Relaxed structures from a DFT study of these cases:
- an O vacancy with added 2 H near the interface of orthorhombic Hf0.5Zr0.5O2(100) on amorphous SiO2
- an O vacancy near the interface of orthorhombic Hf0.5Zr0.5O2(100) on amorphous SiO2

They can include metastable forms and reference structures, such as a clean host or a free molecule. Learned potentials proposed many of the starting structures, and made any amorphous part.

A periodic cell (H2Hf25O173Si37Zr25), relaxed in r2SCAN:
262
Lattice="11.3069 0 0 0.0483 11.343 0 0 0 25.8547" pbc="T T T"
O 11.181 10.263 0.027
O 6.726 1.051 0.126
O 2.865 6.003 0.144
O 9.299 1.847 0.24
O 4.929 7.649 0.228
O 0.334 6.769 0.302
O 7.251 8.834 0.256
O 4.88 4.112 0.38
O 2.439 10.918 0.373
Zr 2.414 1.833 0.95
Zr 9.102 4.101 0.922
Hf 1.085 4.963 0.936
Hf 3.544 9.298 1.07
Zr 11.284 8.595 1.181
Hf 5.906 2.763 1.331
Zr 4.632 5.829 1.284
Zr 6.825 10.694 1.269
Hf 10.454 0.6 1.427
Hf 8.221 7.386 1.392
O 8.79 10.724 1.732
O 4.247 1.585 1.771
O 10.906 3.668 1.807
O 6.583 6.188 1.842
O 1.849 8.433 1.876
O 7.677 3.309 2.401
O 2.017 3.401 2.428
O 5.315 10.075 2.407
O 0.926 1.079 2.46
O 3.19 5.575 2.648
O 8.885 5.597 2.57
O 9.903 7.915 2.551
O 6.479 1.014 2.724
O 4.147 7.91 2.663
O 11.028 10.225 2.683
O 0.687 6.111 2.925
O 5.277 4.02 2.983
O 7.478 8.653 2.969
O 3.001 10.713 3.026
O 9.772 1.61 3.093
Zr 4.594 0.501 3.619
Zr 0.25 2.844 3.608
Zr 7.047 5.107 3.636
Zr 2.409 7.319 3.619
Zr 9.259 9.685 3.722
Hf 7.939 1.802 4.008
Hf 3.419 4.07 4.007
Hf 10.292 6.29 4.008
Hf 5.641 8.583 3.965
Hf 1.246 10.874 3.984
O 3.477 1.977 4.448
O 10.311 4.227 4.498
O 5.808 6.518 4.459
O 1.235 8.785 4.497
O 8.076 11.09 4.516
O 0.491 1.276 5.04
O 7.283 3.545 5.044
O 5.048 10.329 5.034
O 2.744 5.805 5.116
O 9.56 8.081 5.055
O 1.66 3.553 5.21
O 8.455 5.821 5.218
O 6.162 1.286 5.313
O 3.935 8.074 5.273
O 10.706 10.37 5.277
O 9.152 1.999 5.747
O 4.673 4.242 5.705
O 0.172 6.511 5.712
O 6.949 8.801 5.677
O 2.453 11.07 5.726
Zr 2.287 1.8 6.284
Zr 9.095 4.073 6.291
Zr 4.564 6.338 6.282
Zr 0.068 8.622 6.281
Zr 6.834 10.882 6.293
Hf 10.35 0.618 6.619
Hf 5.848 2.866 6.647
Hf 8.118 7.422 6.595
Hf 3.626 9.669 6.629
Hf 1.357 5.127 6.65
O 10.938 3.969 7.148
O 6.418 6.234 7.111
O 1.915 8.524 7.134
O 4.123 1.729 7.175
O 8.671 10.806 7.167
O 0.812 1.125 7.635
O 9.885 7.949 7.649
O 7.609 3.433 7.711
O 3.138 5.645 7.692
O 5.381 10.223 7.662
O 8.774 5.689 7.849
O 1.987 3.382 7.892
O 4.257 7.971 7.891
O 11.038 10.214 7.855
O 6.506 1.146 7.955
O 7.498 8.549 8.34
O 9.738 1.742 8.391
O 5.238 3.949 8.412
O 0.744 6.255 8.352
O 3.03 10.806 8.395
Zr 0.157 2.864 8.926
Zr 6.932 5.233 8.918
Zr 2.491 7.414 8.905
Zr 9.216 9.728 8.901
Zr 4.708 0.648 8.969
Hf 10.205 6.411 9.199
Hf 1.196 10.85 9.213
Hf 7.903 1.936 9.325
Hf 3.426 4.03 9.318
Hf 5.684 8.694 9.299
O 5.659 6.598 9.706
O 1.218 8.768 9.68
O 10.286 4.359 9.8
O 3.479 1.981 9.967
O 8.272 11.283 9.956
O 0.55 1.222 10.203
O 9.607 8.135 10.246
O 2.719 5.79 10.263
O 5.123 10.453 10.254
O 7.278 3.721 10.409
O 8.393 5.995 10.418
O 10.691 10.356 10.402
O 1.535 3.547 10.495
O 6.155 1.463 10.6
O 3.867 8.198 10.618
O 6.989 8.931 10.951
O 9.132 2.222 11.06
O 4.627 4.287 11.068
O 11.331 6.502 11.084
O 2.234 10.874 11.175
Zr 9.037 4.299 11.49
Zr 4.441 6.394 11.486
Zr 0.131 8.653 11.46
Zr 2.139 1.64 11.593
Hf 9.904 0.435 11.668
Zr 6.691 10.963 11.661
Hf 1.223 5.071 11.813
Hf 8.232 7.591 11.868
Hf 5.938 3.065 12.11
O 6.391 6.362 12.18
Hf 3.319 9.572 12.345
O 1.778 8.342 12.407
O 10.849 3.899 12.504
O 8.421 10.984 12.551
O 2.798 5.98 12.801
O 9.882 8.334 12.894
O 3.491 0.992 12.984
O 2.159 3.383 12.987
O 8.837 5.851 13.017
O 10.986 10.541 13.021
O 6.102 1.265 13.115
O 5.17 10.381 13.116
Si 11.204 2.394 13.157
O 7.531 3.821 13.216
H 9.788 1.739 13.325
O 4.603 7.657 13.287
O 4.698 3.508 13.624
Si 6.118 7.2 13.615
O 7.284 8.271 13.568
Si 4.815 0.512 13.799
O 0.72 5.842 13.936
Si 10.329 9.443 14.03
Si 3.217 3.535 14.248
Si 7.874 5.155 14.156
O 2.739 9.906 14.256
Si 2.303 6.182 14.362
H 0.124 5.38 14.538
O 0.176 2.649 14.731
O 6.547 5.991 14.653
O 0.282 8.826 14.833
O 2.945 4.913 15.094
O 9.179 9.693 15.142
Si 1.848 9.005 15.236
O 2.449 7.481 15.261
O 4.808 0.705 15.421
O 2.935 2.409 15.388
O 8.784 4.986 15.487
O 0.378 0.306 15.994
Si 11.231 1.85 16.097
Si 4.134 1.898 16.335
O 9.635 1.823 16.412
O 9.502 7.391 16.425
O 5.122 3.184 16.552
Si 9.185 8.986 16.613
Si 9.435 5.808 16.741
O 1.742 9.576 16.771
O 10.873 5.089 17.013
O 0.681 2.718 17.239
Si 0.5 10.537 17.187
O 7.56 3.066 17.362
O 7.75 9.159 17.391
O 10.406 9.715 17.413
O 3.657 1.474 17.84
Si 8.845 2.208 17.766
Si 6.096 3.567 17.782
Si 11.196 3.861 18.063
O 8.686 5.586 18.135
O 6.153 5.143 18.192
O 0.679 0.082 18.528
O 8.384 0.875 18.54
O 9.858 3.131 18.647
Si 7.072 8.935 18.873
Si 7.383 5.829 19.034
O 5.604 2.704 19.059
O 5.46 9.042 19.166
Si 4.246 1.861 19.32
O 0.768 4.372 19.288
O 7.356 7.409 19.292
O 1.344 6.923 19.682
Si 8.496 0.085 19.943
O 7.762 10.022 19.851
O 0.63 9.396 20.009
Si 0.308 10.961 20.02
O 4.63 0.509 20.094
O 10.065 11.152 20.319
O 3.323 2.692 20.384
Si 1.219 5.459 20.363
O 7.524 5.107 20.465
O 3.118 8.751 20.468
Si 1.582 8.256 20.574
Si 4.726 8.803 20.614
O 2.672 5.125 20.954
O 1.044 0.452 21.136
O 7.922 1.024 21.105
O 5.124 4.38 21.2
Si 3.612 3.923 21.435
O 5.231 7.45 21.351
O 0.201 5.539 21.627
Si 4.695 0.17 21.683
Si 6.615 4.65 21.721
O 5.143 9.958 21.677
O 1.041 7.97 22.081
O 7.255 3.302 22.308
O 3.291 0.383 22.398
Si 7.241 1.699 22.375
O 5.741 1.113 22.474
Si 1.724 0.651 22.572
Si 0.447 6.633 22.808
O 6.511 5.79 22.868
Si 5.471 7.034 22.902
O 3.422 3.671 23.032
O 1.435 2.137 23.147
O 4.085 6.692 23.644
O 8.078 1.361 23.729
O 10.394 6.76 23.665
O 1.228 10.924 23.671
O 1.613 6.223 23.834
O 6.165 8.239 23.753
Si 2.543 2.854 24.131
Si 2.818 6.951 24.656
O 3.332 1.734 24.971
Si 7.923 1.877 25.236
O 2.647 8.478 25.16
Si 10.184 6.434 25.257
Si 5.867 8.68 25.261
Si 1.133 11.095 25.26
O 1.881 3.583 25.477
O 10.681 4.785 25.505
O 7.44 3.383 25.6
O 5.194 10.104 25.641
O 0.589 1.223 25.78
O 8.635 5.887 25.805
O 9.675 7.978 25.847

A periodic cell (H2Hf25O173Si37Zr25, charge +1, net moment 1 μB), relaxed in r2SCAN:
262
Lattice="11.3069 0 0 0.0483 11.343 0 0 0 25.8547" pbc="T T T"
O 11.162 10.264 0.025
O 6.706 1.065 0.139
O 2.856 6 0.108
O 4.923 7.66 0.233
O 9.287 1.861 0.253
O 0.332 6.773 0.276
O 7.247 8.841 0.258
O 4.869 4.114 0.362
O 2.422 10.913 0.36
Zr 2.403 1.829 0.941
Zr 9.097 4.106 0.915
Hf 1.085 4.97 0.918
Hf 3.537 9.298 1.047
Zr 11.273 8.592 1.168
Hf 5.897 2.773 1.323
Zr 4.621 5.829 1.259
Zr 6.811 10.698 1.26
Hf 10.447 0.602 1.418
Hf 8.212 7.391 1.381
O 8.778 10.734 1.73
O 4.238 1.6 1.765
O 10.9 3.688 1.806
O 6.572 6.196 1.833
O 1.845 8.437 1.852
O 0.915 1.09 2.45
O 7.667 3.321 2.397
O 2.008 3.407 2.423
O 5.306 10.086 2.401
O 9.889 7.929 2.541
O 3.164 5.587 2.609
O 8.874 5.609 2.573
O 6.469 1.027 2.722
O 4.134 7.929 2.682
O 11.024 10.231 2.673
O 0.672 6.141 2.915
O 5.266 4.047 2.969
O 7.468 8.66 2.972
O 2.994 10.734 3.014
O 9.768 1.622 3.089
Zr 4.585 0.514 3.606
Zr 0.241 2.857 3.594
Zr 7.04 5.126 3.623
Zr 2.386 7.33 3.6
Zr 9.245 9.706 3.702
Hf 7.933 1.819 3.991
Hf 3.411 4.088 3.977
Hf 10.28 6.315 3.998
Hf 5.633 8.597 3.966
Hf 1.243 10.892 3.969
O 3.476 1.999 4.435
O 10.313 4.253 4.494
O 5.816 6.536 4.463
O 1.234 8.808 4.485
O 8.068 11.11 4.506
O 0.494 1.293 5.03
O 7.283 3.568 5.036
O 5.045 10.35 5.035
O 2.745 5.821 5.082
O 9.556 8.108 5.052
O 1.659 3.571 5.203
O 8.45 5.849 5.232
O 6.162 1.311 5.306
O 3.964 8.083 5.325
O 10.697 10.399 5.258
O 9.149 2.027 5.74
O 4.677 4.27 5.687
O 0.171 6.545 5.7
O 6.951 8.831 5.688
O 2.464 11.091 5.716
Zr 2.304 1.819 6.263
Zr 9.099 4.095 6.272
Zr 4.574 6.329 6.274
Zr 0.045 8.661 6.254
Zr 6.837 10.912 6.284
Hf 10.357 0.648 6.598
Hf 5.867 2.893 6.627
Hf 1.354 5.149 6.608
Hf 8.107 7.457 6.596
Hf 3.646 9.7 6.631
O 10.933 4 7.14
O 6.415 6.28 7.141
O 1.91 8.553 7.097
O 8.675 10.84 7.143
O 4.131 1.792 7.16
O 0.816 1.175 7.619
O 9.873 7.989 7.65
O 7.627 3.469 7.712
O 3.115 5.694 7.65
O 5.399 10.258 7.673
O 11.034 10.255 7.836
O 6.503 1.217 7.947
O 1.987 3.429 7.889
O 8.779 5.723 7.875
O 4.23 8.042 8.017
O 0.726 6.289 8.334
O 9.747 1.776 8.397
O 5.263 4.022 8.389
O 7.492 8.579 8.384
O 3.035 10.858 8.365
Zr 2.405 7.466 8.823
Zr 0.169 2.931 8.913
Zr 6.976 5.237 8.906
Zr 9.189 9.788 8.901
Zr 4.712 0.68 8.96
Hf 10.185 6.5 9.199
Hf 1.194 10.942 9.16
Hf 7.927 1.928 9.319
Hf 3.458 4.003 9.285
Hf 5.697 8.767 9.363
O 1.204 8.844 9.642
O 10.35 4.438 9.829
O 5.738 6.647 9.767
O 8.105 11.256 9.844
O 3.486 2.006 9.895
O 0.533 1.328 10.179
O 2.82 5.881 10.222
O 9.606 8.202 10.271
O 5.143 10.527 10.287
O 7.35 3.738 10.415
O 10.661 10.486 10.388
O 1.601 3.669 10.525
O 8.418 6.024 10.476
O 6.194 1.518 10.635
O 4.055 8.28 10.908
O 4.692 4.304 11.034
O 0.104 6.633 11.026
O 9.242 2.258 11.104
O 7.016 8.95 11.073
O 2.144 10.89 11.075
Zr 4.555 6.372 11.412
Zr 0.142 8.788 11.444
Zr 9.128 4.295 11.487
Zr 2.102 1.684 11.634
Hf 1.371 5.303 11.645
Hf 10.216 0.579 11.734
Zr 6.792 11.004 11.692
Hf 8.228 7.582 11.935
Hf 6.008 3.037 12.074
O 1.801 8.416 12.343
Hf 3.261 9.777 12.294
O 6.347 6.331 12.36
O 8.549 11.249 12.487
H 0.345 1.594 12.562
O 11.049 4.22 12.552
O 2.858 6.059 12.868
O 9.888 8.317 12.891
O 3.42 0.789 12.983
O 8.873 5.792 13.047
O 11.024 10.479 13.043
O 6.05 1.243 13.129
O 5.204 10.309 13.138
O 7.661 3.689 13.232
O 2.012 3.525 13.339
O 4.65 3.423 13.514
O 7.31 8.138 13.738
Si 4.793 0.436 13.806
Si 0.442 3.749 13.935
Si 6.265 6.97 13.897
O 4.683 7.268 14.086
Si 10.346 9.389 14.054
Si 8.068 4.966 14.21
O 2.748 9.841 14.274
Si 3.353 3.648 14.388
Si 3.271 6.487 14.419
O 11.094 2.478 14.618
O 0.641 5.085 14.798
O 6.761 5.733 14.822
O 0.281 8.754 14.852
O 9.179 9.651 15.143
O 3.447 5.071 15.154
O 2.407 7.443 15.337
Si 1.84 8.973 15.261
O 4.717 0.676 15.422
O 2.939 2.525 15.476
O 9.031 4.814 15.506
H 0.469 5.157 15.758
O 0.31 0.258 15.961
Si 11.066 1.762 16.072
Si 4.114 1.861 16.381
O 9.46 7.332 16.426
O 9.515 1.679 16.486
O 5.157 3.103 16.571
Si 9.16 8.937 16.615
Si 9.465 5.759 16.782
O 1.719 9.584 16.782
O 0.575 2.727 17.098
O 10.921 5.141 17.217
Si 0.455 10.514 17.187
O 7.728 9.121 17.392
O 10.382 9.659 17.414
O 7.553 3.028 17.459
Si 6.077 3.513 17.836
O 3.609 1.449 17.871
Si 8.804 2.128 17.861
Si 11.197 3.785 18.123
O 8.623 5.492 18.104
O 6.098 5.091 18.23
O 0.582 0.112 18.502
O 8.352 0.808 18.643
O 9.867 3.046 18.689
Si 7.057 8.874 18.877
Si 7.354 5.768 19.043
O 5.571 2.641 19.095
O 5.447 8.976 19.165
O 0.829 4.207 19.338
O 7.359 7.348 19.27
Si 4.208 1.811 19.361
O 1.296 6.827 19.641
O 0.737 9.374 19.874
O 7.746 9.928 19.886
Si 0.312 10.911 20
Si 8.548 11.316 20.015
O 4.584 0.445 20.107
O 3.302 2.654 20.424
Si 1.223 5.377 20.366
O 10.07 10.996 20.354
O 7.524 5.055 20.474
Si 1.568 8.175 20.51
O 3.128 8.587 20.47
Si 4.727 8.718 20.619
O 2.691 5.111 20.953
O 1.044 0.409 21.114
O 7.956 0.903 21.19
O 5.128 4.335 21.211
O 5.295 7.389 21.353
Si 3.612 3.901 21.452
O 0.202 5.469 21.625
Si 4.67 0.103 21.697
Si 6.62 4.594 21.735
O 5.101 9.888 21.681
O 0.94 7.948 21.992
O 7.251 3.229 22.293
O 3.272 0.331 22.418
Si 7.23 1.629 22.402
O 5.729 1.044 22.474
Si 1.706 0.622 22.56
Si 0.416 6.612 22.772
O 6.523 5.725 22.892
Si 5.502 6.988 22.912
O 3.411 3.668 23.047
O 1.43 2.116 23.124
O 4.099 6.678 23.637
O 10.372 6.734 23.643
O 1.188 10.91 23.662
O 8.063 1.323 23.763
O 1.61 6.26 23.785
O 6.192 8.197 23.762
Si 2.523 2.837 24.124
Si 2.817 6.955 24.625
O 3.313 1.72 24.966
O 2.658 8.482 25.136
Si 10.176 6.43 25.241
Si 1.113 11.092 25.249
Si 7.911 1.88 25.25
Si 5.869 8.676 25.253
O 1.862 3.574 25.468
O 10.674 4.785 25.496
O 7.43 3.39 25.596
O 5.196 10.105 25.621
O 0.574 1.22 25.771
O 8.627 5.888 25.802
O 9.668 7.975 25.833

A periodic cell (H2Hf25O173Si37Zr25, charge -2), relaxed in r2SCAN:
262
Lattice="11.3069 0 0 0.0483 11.343 0 0 0 25.8547" pbc="T T T"
O 9.691 7.992 0.02
O 11.197 10.259 0.03
O 6.741 1.047 0.137
O 2.884 5.999 0.18
O 4.948 7.629 0.226
O 7.266 8.832 0.238
O 9.316 1.863 0.257
O 0.351 6.784 0.321
O 4.891 4.113 0.382
O 2.453 10.92 0.382
Zr 9.111 4.121 0.946
Zr 2.417 1.848 0.968
Hf 1.093 4.975 0.976
Hf 3.563 9.31 1.101
Zr 11.297 8.606 1.213
Zr 4.653 5.822 1.318
Zr 6.845 10.683 1.288
Hf 10.467 0.614 1.45
Hf 5.911 2.769 1.355
Hf 8.229 7.394 1.413
O 8.811 10.741 1.729
O 4.254 1.59 1.764
O 10.923 3.667 1.809
O 6.605 6.193 1.845
O 1.869 8.435 1.875
O 7.691 3.312 2.418
O 2.032 3.417 2.422
O 5.311 10.081 2.403
O 0.947 1.091 2.471
O 8.914 5.6 2.559
O 9.91 7.927 2.573
O 6.49 1.014 2.727
O 3.202 5.587 2.673
O 4.164 7.911 2.659
O 11.043 10.242 2.686
O 0.694 6.117 2.925
O 7.478 8.7 2.946
O 5.281 4.035 2.976
O 3.007 10.709 3.024
O 9.785 1.617 3.106
Zr 4.604 0.512 3.632
Zr 0.259 2.855 3.632
Zr 2.426 7.331 3.643
Zr 7.068 5.118 3.653
Zr 9.273 9.704 3.74
Hf 7.945 1.813 4.03
Hf 3.425 4.079 4.029
Hf 10.302 6.304 4.026
Hf 5.649 8.591 3.976
Hf 1.258 10.886 4.003
O 3.474 1.987 4.436
O 10.325 4.241 4.501
O 5.815 6.536 4.455
O 1.228 8.799 4.485
O 8.081 11.104 4.518
O 5.053 10.339 5.035
O 0.497 1.293 5.065
O 7.286 3.558 5.062
O 2.742 5.816 5.133
O 9.565 8.102 5.066
O 1.666 3.57 5.209
O 8.471 5.843 5.209
O 6.174 1.299 5.307
O 3.931 8.088 5.252
O 10.716 10.397 5.28
O 4.684 4.247 5.701
O 0.182 6.524 5.709
O 6.962 8.806 5.667
O 2.463 11.08 5.72
O 9.162 2.003 5.757
Zr 2.292 1.813 6.299
Zr 9.101 4.084 6.304
Zr 4.57 6.348 6.288
Zr 0.067 8.639 6.291
Zr 6.846 10.89 6.298
Hf 8.117 7.422 6.608
Hf 3.629 9.672 6.628
Hf 10.363 0.634 6.654
Hf 5.854 2.873 6.659
Hf 1.354 5.132 6.668
O 4.153 1.713 7.139
O 6.436 6.229 7.097
O 1.927 8.524 7.107
O 10.951 3.962 7.157
O 8.693 10.816 7.165
O 0.833 1.133 7.687
O 7.624 3.424 7.726
O 3.143 5.646 7.706
O 9.889 7.954 7.658
O 5.389 10.217 7.66
O 8.786 5.684 7.842
O 2.004 3.389 7.892
O 4.273 7.969 7.87
O 11.049 10.224 7.858
O 6.529 1.132 7.951
O 0.737 6.276 8.338
O 7.498 8.568 8.332
O 9.744 1.746 8.425
O 5.231 3.956 8.396
O 3.025 10.804 8.369
Zr 4.716 0.634 8.935
Zr 6.932 5.226 8.918
Zr 2.486 7.44 8.891
Zr 9.22 9.733 8.897
Zr 0.178 2.888 8.969
Hf 10.197 6.416 9.203
Hf 1.201 10.877 9.233
Hf 7.898 1.947 9.337
Hf 3.411 4.077 9.317
Hf 5.684 8.693 9.299
O 5.67 6.61 9.699
O 1.208 8.8 9.656
O 10.291 4.362 9.819
O 3.499 1.974 9.885
O 8.272 11.284 9.999
O 0.532 1.259 10.3
O 2.711 5.846 10.266
O 9.588 8.153 10.251
O 5.124 10.455 10.26
O 7.245 3.724 10.423
O 8.397 5.997 10.425
O 10.685 10.383 10.405
O 1.622 3.576 10.539
O 6.138 1.468 10.617
O 3.883 8.222 10.589
O 4.627 4.296 11.046
O 0.028 6.567 11.021
O 6.991 8.937 10.959
O 9.081 2.208 11.089
O 2.291 10.862 11.109
Zr 0.14 8.666 11.444
Zr 2.254 1.65 11.506
Zr 9.013 4.272 11.505
Zr 4.426 6.409 11.47
Hf 9.841 0.421 11.674
Zr 6.681 10.967 11.656
Hf 1.19 5.194 11.852
Hf 8.235 7.581 11.859
Hf 5.892 3.072 12.106
O 6.38 6.364 12.18
O 1.818 8.305 12.346
Hf 3.351 9.56 12.308
O 10.899 3.83 12.411
O 8.396 11.002 12.607
H 0.725 1.27 12.79
O 2.936 5.821 12.832
O 9.875 8.331 12.886
O 3.492 0.958 12.984
O 8.814 5.84 13.026
O 10.97 10.538 13.019
O 6.099 1.284 13.135
O 5.191 10.385 13.125
H 10.086 1.771 13.224
O 1.871 3.238 13.163
O 7.452 3.834 13.247
O 4.606 7.727 13.228
Si 0.137 2.584 13.317
O 4.502 3.428 13.571
Si 6.101 7.23 13.591
O 7.288 8.277 13.568
O 0.704 5.846 13.75
Si 4.82 0.512 13.797
Si 10.33 9.425 14.02
Si 7.831 5.173 14.155
O 2.745 9.872 14.224
Si 3.079 3.481 14.313
Si 2.18 6.1 14.31
O 6.504 6.024 14.652
O 0.288 8.818 14.818
O 0.091 2.676 14.909
O 2.786 4.844 15.142
O 2.448 7.412 15.195
Si 1.87 8.931 15.176
O 9.202 9.67 15.167
O 4.809 0.697 15.428
O 2.862 2.332 15.453
O 8.715 4.977 15.501
O 0.396 0.271 16.04
Si 11.182 1.783 16.212
Si 4.112 1.862 16.345
O 9.547 7.359 16.435
O 9.587 1.685 16.521
O 5.056 3.19 16.541
Si 9.234 8.948 16.626
Si 9.439 5.771 16.718
O 1.794 9.497 16.727
O 10.828 5 17.061
Si 0.575 10.454 17.18
O 7.51 3.075 17.297
O 0.597 2.611 17.406
O 7.804 9.127 17.433
O 10.462 9.666 17.433
Si 6.056 3.59 17.742
Si 8.739 2.183 17.797
O 3.685 1.427 17.863
Si 11.102 3.808 18.141
O 8.664 5.599 18.118
O 6.125 5.164 18.158
O 0.9 11.278 18.544
O 8.15 0.908 18.59
O 9.735 3.1 18.703
Si 7.091 8.915 18.898
O 5.592 2.747 19.045
Si 7.365 5.817 19.014
O 5.473 9.051 19.178
Si 4.268 1.861 19.327
O 7.331 7.387 19.333
O 0.652 4.343 19.373
O 1.289 6.91 19.712
Si 8.456 0.087 19.943
O 7.789 9.984 19.895
Si 0.319 10.94 20.01
O 4.713 0.537 20.119
O 0.525 9.36 20.149
O 10.073 11.258 20.119
O 3.317 2.674 20.379
O 7.497 5.059 20.43
Si 1.168 5.445 20.398
O 3.086 8.757 20.404
Si 1.561 8.24 20.604
Si 4.696 8.799 20.604
O 2.64 5.101 20.934
O 0.992 0.447 21.157
O 7.956 0.955 21.188
O 5.093 4.383 21.194
Si 3.586 3.91 21.432
O 5.179 7.446 21.352
Si 4.696 0.171 21.702
Si 6.593 4.632 21.699
O 0.192 5.534 21.688
O 5.086 9.946 21.684
O 1.129 7.929 22.136
O 7.218 3.275 22.283
O 3.271 0.421 22.355
Si 7.244 1.676 22.416
O 5.754 1.065 22.531
Si 1.704 0.663 22.579
O 6.513 5.791 22.827
Si 0.48 6.62 22.867
Si 5.459 7.026 22.901
O 3.402 3.661 23.025
O 1.41 2.149 23.146
O 4.09 6.654 23.654
O 10.42 6.794 23.696
O 6.153 8.233 23.744
O 1.245 10.928 23.683
O 8.1 1.387 23.76
O 1.635 6.18 23.883
Si 2.524 2.856 24.144
Si 2.841 6.937 24.693
O 3.316 1.724 24.956
O 2.674 8.471 25.156
Si 7.935 1.888 25.273
Si 10.198 6.451 25.289
Si 5.873 8.671 25.265
Si 1.148 11.097 25.278
O 1.883 3.592 25.483
O 10.693 4.804 25.524
O 7.445 3.393 25.619
O 5.198 10.094 25.64
O 0.598 1.225 25.786
O 8.643 5.904 25.801
